Relaxed structures from a DFT study of SiH3(NEt2) adsorbed on Si(100)-(2×1), with one Cl on each dimer atom

They can include metastable forms and reference structures, such as a clean host or a free molecule. Learned potentials proposed many of the starting structures, and made any amorphous part.

A slab (C4Cl8H29NSi57), relaxed in r2SCAN+rVV10 with the first 32 atoms held:
99
Lattice="10.8715 0 0 0 10.8715 0 0 0 32" pbc="T T F"
H 0.805 0.805 5.004
H 6.24 0.804 5
H 1.913 1.913 5.004
H 7.35 1.914 5
H 3.523 3.523 5.004
H 8.958 3.522 5
H 4.63 4.63 5.004
H 10.068 4.632 5
H 0.804 6.24 5
H 6.241 6.241 5.004
H 7.348 7.348 5.004
H 1.914 7.35 5
H 3.522 8.958 5
H 8.959 8.959 5.004
H 4.632 10.068 5
H 10.066 10.066 5.004
Si 0 0 5.927
Si 5.436 0 5.927
Si 2.718 2.718 5.927
Si 8.154 2.718 5.927
Si 0 5.436 5.927
Si 5.436 5.436 5.927
Si 2.718 8.154 5.927
Si 8.154 8.154 5.927
Si 4.077 1.359 7.286
Si 9.513 1.359 7.286
Si 1.359 4.077 7.286
Si 6.795 4.077 7.286
Si 4.077 6.795 7.286
Si 9.513 6.795 7.286
Si 1.359 9.513 7.286
Si 6.795 9.513 7.286
Si 8.132 0.022 8.643
Si 5.458 2.696 8.642
Si 10.85 2.74 8.643
Si 8.176 5.414 8.642
Si 2.696 5.458 8.643
Si 0.022 8.133 8.643
Si 5.415 8.176 8.643
Si 2.74 10.85 8.642
Si 1.359 1.357 9.922
Si 4.077 4.076 9.921
Si 6.797 6.795 9.922
Si 9.513 9.513 9.923
Si 6.795 1.36 10.078
Si 9.512 4.077 10.077
Si 1.358 6.795 10.077
Si 4.077 9.514 10.077
Si 0 0 11.247
Si 2.719 2.715 11.243
Si 5.436 5.436 11.241
Si 8.156 8.153 11.246
Si 5.436 0.002 11.475
Si 8.153 2.718 11.475
Si 10.87 5.436 11.474
Si 2.717 8.155 11.472
Si 9.578 1.294 12.728
Si 4.012 1.425 12.729
Si 1.425 4.011 12.72
Si 6.727 4.142 12.725
Si 4.142 6.73 12.717
Si 9.447 6.86 12.73
Si 6.861 9.449 12.724
Si 1.294 9.578 12.728
Si 2.215 0.503 13.942
Si 0.506 2.216 13.937
Si 4.926 3.228 13.938
Si 3.217 4.938 13.931
Si 7.643 5.941 13.935
Si 5.935 7.653 13.933
Si 10.369 8.657 13.943
Si 8.657 10.368 13.94
Cl 2.708 0.003 15.879
Cl 0.011 2.72 15.874
Cl 5.412 2.742 15.881
Cl 2.708 5.439 15.861
Cl 8.128 5.445 15.874
Cl 0 8.165 15.881
Cl 5.43 8.151 15.865
Cl 8.158 10.866 15.876
H 10.858 5.508 17.382
H 3.061 8.127 18.313
H 1.832 3.777 18.389
C 10.632 5.464 18.448
H 4.681 6.304 18.526
H 9.657 5.926 18.613
H 10.551 4.414 18.736
H 3.491 4.164 18.777
N 2.185 5.762 18.957
H 0.764 7.266 19.031
C 2.458 4.335 19.096
Si 3.45 6.917 19.083
C 0.822 6.196 19.256
H 0.594 6.098 20.328
H 2.517 2.727 20.541
C 2.257 3.787 20.504
H 3.756 7.377 20.473
H 1.219 3.883 20.827
H 2.884 4.318 21.224

A slab (C4Cl8H29NSi57), relaxed in r2SCAN+rVV10 with the first 32 atoms held:
99
Lattice="10.8715 0 0 0 10.8715 0 0 0 32" pbc="T T F"
H 0.805 0.805 5.004
H 6.24 0.804 5
H 1.913 1.913 5.004
H 7.35 1.914 5
H 3.523 3.523 5.004
H 8.958 3.522 5
H 4.63 4.63 5.004
H 10.068 4.632 5
H 0.804 6.24 5
H 6.241 6.241 5.004
H 7.348 7.348 5.004
H 1.914 7.35 5
H 3.522 8.958 5
H 8.959 8.959 5.004
H 4.632 10.068 5
H 10.066 10.066 5.004
Si 0 0 5.927
Si 5.436 0 5.927
Si 2.718 2.718 5.927
Si 8.154 2.718 5.927
Si 0 5.436 5.927
Si 5.436 5.436 5.927
Si 2.718 8.154 5.927
Si 8.154 8.154 5.927
Si 4.077 1.359 7.286
Si 9.513 1.359 7.286
Si 1.359 4.077 7.286
Si 6.795 4.077 7.286
Si 4.077 6.795 7.286
Si 9.513 6.795 7.286
Si 1.359 9.513 7.286
Si 6.795 9.513 7.286
Si 8.132 0.023 8.643
Si 5.457 2.697 8.644
Si 10.85 2.74 8.641
Si 8.175 5.414 8.643
Si 2.696 5.458 8.642
Si 0.021 8.133 8.644
Si 5.413 8.176 8.641
Si 2.74 10.851 8.644
Si 1.358 1.361 9.922
Si 4.076 4.077 9.924
Si 6.791 6.795 9.92
Si 9.511 9.514 9.923
Si 6.795 1.359 10.079
Si 9.512 4.074 10.076
Si 1.36 6.795 10.076
Si 4.079 9.513 10.077
Si 10.87 0.004 11.244
Si 2.717 2.719 11.246
Si 5.434 5.437 11.246
Si 8.148 8.155 11.241
Si 5.437 0 11.477
Si 8.154 2.717 11.476
Si 0 5.433 11.47
Si 2.721 8.154 11.471
Si 9.578 1.293 12.732
Si 4.011 1.425 12.727
Si 1.423 4.013 12.727
Si 6.728 4.143 12.724
Si 4.141 6.731 12.729
Si 9.444 6.858 12.711
Si 6.862 9.447 12.731
Si 1.296 9.58 12.716
Si 2.212 0.503 13.936
Si 0.503 2.217 13.943
Si 4.931 3.223 13.939
Si 3.219 4.934 13.943
Si 7.653 5.939 13.934
Si 5.941 7.648 13.941
Si 10.378 8.645 13.92
Si 8.669 10.356 13.94
Cl 0.012 8.103 15.838
Cl 0.014 2.72 15.879
Cl 5.433 2.722 15.873
Cl 2.721 5.422 15.882
Cl 8.157 5.439 15.866
Cl 5.449 8.137 15.882
Cl 8.196 10.826 15.892
Cl 2.705 10.87 15.873
H 8.749 7.747 17.853
H 1.75 9.078 18.119
H 10.089 5.331 18.199
H 2.445 7.471 18.246
H 10.441 9.473 18.512
H 1.56 5.303 18.812
N 0.447 7.616 18.818
C 1.791 8.184 18.756
C 8.876 8.055 18.892
Si 0.244 5.927 19.091
C 10.277 8.587 19.14
H 8.14 8.831 19.111
H 8.646 7.201 19.534
H 3.391 8.974 19.98
C 2.393 8.55 20.108
H 10.354 8.925 20.184
H 10.714 5.578 20.486
H 1.783 9.287 20.632
H 2.479 7.667 20.745

A slab (C4Cl8H29NSi57), relaxed in r2SCAN+rVV10 with the first 32 atoms held:
99
Lattice="10.8715 0 0 0 10.8715 0 0 0 32" pbc="T T F"
H 0.805 0.805 5.004
H 6.24 0.804 5
H 1.913 1.913 5.004
H 7.35 1.914 5
H 3.523 3.523 5.004
H 8.958 3.522 5
H 4.63 4.63 5.004
H 10.068 4.632 5
H 0.804 6.24 5
H 6.241 6.241 5.004
H 7.348 7.348 5.004
H 1.914 7.35 5
H 3.522 8.958 5
H 8.959 8.959 5.004
H 4.632 10.068 5
H 10.066 10.066 5.004
Si 0 0 5.927
Si 5.436 0 5.927
Si 2.718 2.718 5.927
Si 8.154 2.718 5.927
Si 0 5.436 5.927
Si 5.436 5.436 5.927
Si 2.718 8.154 5.927
Si 8.154 8.154 5.927
Si 4.077 1.359 7.286
Si 9.513 1.359 7.286
Si 1.359 4.077 7.286
Si 6.795 4.077 7.286
Si 4.077 6.795 7.286
Si 9.513 6.795 7.286
Si 1.359 9.513 7.286
Si 6.795 9.513 7.286
Si 8.132 0.022 8.642
Si 5.458 2.697 8.644
Si 10.85 2.74 8.642
Si 8.176 5.414 8.643
Si 2.696 5.457 8.642
Si 0.022 8.132 8.644
Si 5.414 8.176 8.642
Si 2.739 10.851 8.643
Si 1.358 1.36 9.922
Si 4.076 4.078 9.923
Si 6.794 6.795 9.921
Si 9.511 9.513 9.922
Si 6.797 1.36 10.078
Si 9.513 4.077 10.078
Si 1.359 6.793 10.077
Si 4.077 9.513 10.076
Si 10.869 0.002 11.242
Si 2.716 2.72 11.245
Si 5.436 5.437 11.244
Si 8.151 8.154 11.244
Si 5.437 0 11.472
Si 8.156 2.719 11.477
Si 0 5.433 11.476
Si 2.719 8.152 11.47
Si 9.581 1.295 12.73
Si 4.013 1.426 12.72
Si 1.424 4.009 12.732
Si 6.73 4.145 12.725
Si 4.143 6.731 12.725
Si 9.445 6.859 12.722
Si 6.859 9.447 12.727
Si 1.292 9.577 12.715
Si 2.224 0.492 13.93
Si 0.514 2.204 13.945
Si 4.932 3.224 13.934
Si 3.222 4.935 13.94
Si 7.649 5.941 13.94
Si 5.937 7.652 13.943
Si 10.368 8.656 13.929
Si 8.659 10.366 13.937
Cl 2.75 10.817 15.843
Cl 0.032 2.683 15.891
Cl 5.429 2.727 15.87
Cl 2.732 5.442 15.874
Cl 8.149 5.442 15.875
Cl 5.431 8.143 15.879
Cl 10.868 8.155 15.862
Cl 8.165 10.852 15.878
H 5.346 10.827 17.36
H 0.849 10.194 17.981
H 1.798 7.735 18.124
C 5.383 0.237 18.413
H 4.859 1.186 18.53
H 4.11 7.235 18.631
H 6.427 0.403 18.689
H 2.73 0.791 18.744
N 3.395 9.689 18.95
Si 2.927 8.03 19.036
C 1.011 10.43 19.033
H 5.385 9.107 19.17
H 0.387 0.416 19.288
C 4.784 10.013 19.284
C 2.466 10.761 19.308
H 0.663 9.583 19.631
H 4.858 10.309 20.343
H 2.588 0.144 20.375
H 2.512 7.573 20.399

A slab (C4Cl8H29NSi57), relaxed in r2SCAN+rVV10 with the first 32 atoms held:
99
Lattice="10.8715 0 0 0 10.8715 0 0 0 32" pbc="T T F"
H 0.805 0.805 5.004
H 6.24 0.804 5
H 1.913 1.913 5.004
H 7.35 1.914 5
H 3.523 3.523 5.004
H 8.958 3.522 5
H 4.63 4.63 5.004
H 10.068 4.632 5
H 0.804 6.24 5
H 6.241 6.241 5.004
H 7.348 7.348 5.004
H 1.914 7.35 5
H 3.522 8.958 5
H 8.959 8.959 5.004
H 4.632 10.068 5
H 10.066 10.066 5.004
Si 0 0 5.927
Si 5.436 0 5.927
Si 2.718 2.718 5.927
Si 8.154 2.718 5.927
Si 0 5.436 5.927
Si 5.436 5.436 5.927
Si 2.718 8.154 5.927
Si 8.154 8.154 5.927
Si 4.077 1.359 7.286
Si 9.513 1.359 7.286
Si 1.359 4.077 7.286
Si 6.795 4.077 7.286
Si 4.077 6.795 7.286
Si 9.513 6.795 7.286
Si 1.359 9.513 7.286
Si 6.795 9.513 7.286
Si 8.132 0.022 8.642
Si 5.458 2.696 8.643
Si 10.85 2.74 8.642
Si 8.176 5.414 8.643
Si 2.696 5.458 8.642
Si 0.022 8.133 8.643
Si 5.415 8.175 8.642
Si 2.74 10.85 8.643
Si 1.358 1.359 9.922
Si 4.076 4.077 9.922
Si 6.796 6.796 9.922
Si 9.513 9.514 9.923
Si 6.795 1.358 10.077
Si 9.513 4.076 10.077
Si 1.36 6.795 10.077
Si 4.078 9.512 10.077
Si 0 0.002 11.246
Si 2.717 2.718 11.244
Si 5.436 5.436 11.242
Si 8.154 8.155 11.245
Si 8.155 2.716 11.473
Si 0.001 5.436 11.473
Si 2.719 8.154 11.474
Si 5.437 10.87 11.475
Si 9.578 1.293 12.729
Si 4.01 1.423 12.723
Si 1.425 4.012 12.726
Si 6.73 4.141 12.72
Si 4.145 6.73 12.724
Si 9.447 6.859 12.722
Si 6.861 9.447 12.729
Si 1.294 9.579 12.724
Si 2.214 0.505 13.939
Si 0.503 2.216 13.94
Si 4.934 3.219 13.932
Si 3.226 4.931 13.934
Si 7.654 5.934 13.935
Si 5.944 7.645 13.938
Si 10.37 8.655 13.935
Si 8.659 10.366 13.944
Cl 2.713 0.008 15.875
Cl 0.002 2.718 15.876
Cl 5.434 2.722 15.864
Cl 2.734 5.427 15.871
Cl 8.161 5.442 15.869
Cl 5.451 8.136 15.877
Cl 0.009 8.154 15.867
Cl 8.17 10.858 15.883
H 10.761 5.476 17.431
H 7.82 2.797 18.032
H 7.303 7.171 18.296
H 9.025 7.535 18.255
H 1.191 4.99 18.531
C 0.178 5.395 18.48
H 6.2 4.532 18.615
H 10.122 3.487 18.802
H 0.201 6.4 18.907
C 8.175 7.378 18.919
Si 7.426 3.811 19.042
C 10.086 4.492 19.236
N 8.702 4.949 19.194
H 7.989 8.302 19.472
C 8.43 6.22 19.875
H 7.091 3.088 20.308
H 10.427 4.391 20.279
H 7.563 6.109 20.538
H 9.276 6.451 20.532
